Relaxed crystal structures

K2HgS2 (Pbcm), relaxed in r2SCAN+rVV10:
{"group": "Pbcm", "cell": {"a": 10.751, "b": 8.009, "c": 6.903}, "sites": [["K", "4c", 0.1061, 0.25, 0], ["K", "4d", 0.3869, 0.0468, 0.25], ["Hg", "4d", 0.2135, 0.6625, 0.25], ["S", "4d", 0.1067, 0.9153, 0.25], ["S", "4d", 0.3364, 0.4236, 0.25]]}

KInS2 (I4/mcm), relaxed in r2SCAN+rVV10:
{"group": "I4/mcm", "cell": {"a": 7.714, "c": 6.681}, "sites": [["K", "4a", 0, 0, 0.25], ["In", "4b", 0, 0.5, 0.25], ["S", "8h", 0.1699, 0.6699, 0]]}

KTaS3 (Cmc21), relaxed in r2SCAN+rVV10:
{"group": "Cmc2_1", "cell": {"a": 6.876, "b": 12.16, "c": 5.988}, "sites": [["K", "4a", 0, 0.6696, 0.5], ["Ta", "4a", 0, 0.0324, 0.2835], ["S", "4a", 0, 0.1824, 0.497], ["S", "8b", 0.2408, 0.9315, 0.4898]]}

KNbS3 (Cmcm), relaxed in r2SCAN+rVV10:
{"group": "Cmcm", "cell": {"a": 6.902, "b": 11.696, "c": 6.473}, "sites": [["K", "4c", 0, 0.2104, 0.25], ["Nb", "4c", 0, 0.5559, 0.25], ["S", "4c", 0, 0.7455, 0.25], ["S", "8e", 0.2591, 0, 0]]}

KTaS3 (Cmcm), relaxed in r2SCAN+rVV10:
{"group": "Cmcm", "cell": {"a": 6.906, "b": 11.768, "c": 6.463}, "sites": [["K", "4c", 0, 0.2101, 0.25], ["Ta", "4c", 0, 0.5545, 0.25], ["S", "4c", 0, 0.7432, 0.25], ["S", "8e", 0.2598, 0, 0]]}

KFeS2 (C2/c), relaxed in r2SCAN+rVV10:
{"group": "C2/c", "cell": {"a": 6.979, "b": 11.17, "c": 5.396, "beta": 113.5}, "sites": [["K", "4e", 0, 0.3585, 0.25], ["Fe", "4e", 0, 0.9961, 0.25], ["S", "8f", 0.1979, 0.1106, 0.1084]]}

KTaS3 (P21/m), relaxed in r2SCAN+rVV10:
{"group": "P2_1/m", "cell": {"a": 6.556, "b": 6.475, "c": 6.95, "beta": 117.86}, "sites": [["K", "2e", 0.7419, 0.25, 0.3143], ["Ta", "2e", 0.0661, 0.25, 0.9543], ["S", "2e", 0.3105, 0.25, 0.8176], ["S", "4f", 0.2136, 0.0055, 0.2535]]}

KTaS3 (Pnma), relaxed in r2SCAN+rVV10:
{"group": "Pnma", "cell": {"a": 9.004, "b": 3.526, "c": 14.464}, "sites": [["K", "4c", 0.4472, 0.25, 0.8299], ["Ta", "4c", 0.1668, 0.25, 0.0696], ["S", "4c", 0.2686, 0.25, 0.2102], ["S", "4c", 0.1846, 0.25, 0.497], ["S", "4c", 0.021, 0.25, 0.9016]]}

KTaS3 (Cc), relaxed in r2SCAN+rVV10:
{"group": "Cc", "cell": {"a": 6.821, "b": 12.5, "c": 6.161, "beta": 102.24}, "sites": [["K", "4a", 0, 0.185, 0], ["Ta", "4a", 0.0217, 0.4581, 0.6724], ["S", "4a", 0.018, 0.297, 0.522], ["S", "4a", 0.2703, 0.4504, 0.0275], ["S", "4a", 0.2751, 0.051, 0.4111]]}

KAuS2 (P4/mbm), relaxed in PBEsol:
{"group": "P4/mbm", "cell": {"a": 7.429, "c": 3.511}, "sites": [["K", "2a", 0, 0, 0], ["Au", "2d", 0, 0.5, 0], ["S", "4h", 0.1494, 0.6494, 0.5]]}

KAuS2 (Pmmm), relaxed in PBEsol:
{"group": "Pmmm", "cell": {"a": 3.517, "b": 4.481, "c": 6.543}, "sites": [["Au", "1a", 0, 0, 0], ["K", "1g", 0, 0.5, 0.5], ["S", "2s", 0.5, 0, 0.2382]]}

K2Pt3S4 (Fddd), relaxed in PBEsol:
{"group": "Fddd", "origin": 2, "cell": {"a": 6.275, "b": 10.933, "c": 24.45}, "sites": [["K", "16g", 0.625, 0.125, 0.1997], ["Pt", "8a", 0.125, 0.125, 0.125], ["Pt", "16g", 0.375, 0.375, 0.1241], ["S", "32h", 0.1297, 0.2914, 0.1855]]}
